Relaxed crystal structures

ThSb (Fm-3m), relaxed in r2SCAN:
{"group": "Fm-3m", "cell": {"a": 6.375}, "sites": [["Th", "4a", 0, 0, 0], ["Sb", "4b", 0.5, 0.5, 0.5]]}

LiMgNiSb (F-43m), relaxed in r2SCAN:
{"group": "F-43m", "cell": {"a": 6.271}, "sites": [["Sb", "4a", 0, 0, 0], ["Mg", "4b", 0.5, 0.5, 0.5], ["Ni", "4c", 0.25, 0.25, 0.25], ["Li", "4d", 0.75, 0.75, 0.75]]}

Th2SbP (R-3m), relaxed in r2SCAN:
{"group": "R-3m", "cell": {"a": 4.288, "c": 21.598}, "sites": [["Th", "6c", 0, 0, 0.2615], ["P", "3a", 0, 0, 0], ["Sb", "3b", 0, 0, 0.5]]}

Th2BiSb (P4/mmm), relaxed in r2SCAN:
{"group": "P4/mmm", "cell": {"a": 4.55, "c": 6.433}, "sites": [["Sb", "1a", 0, 0, 0], ["Th", "1c", 0.5, 0.5, 0], ["Th", "1b", 0, 0, 0.5], ["Bi", "1d", 0.5, 0.5, 0.5]]}

YThSbTe (P4/mmm), relaxed in r2SCAN:
{"group": "P4/mmm", "cell": {"a": 4.45, "c": 6.268}, "sites": [["Sb", "1a", 0, 0, 0], ["Th", "1c", 0.5, 0.5, 0], ["Y", "1b", 0, 0, 0.5], ["Te", "1d", 0.5, 0.5, 0.5]]}
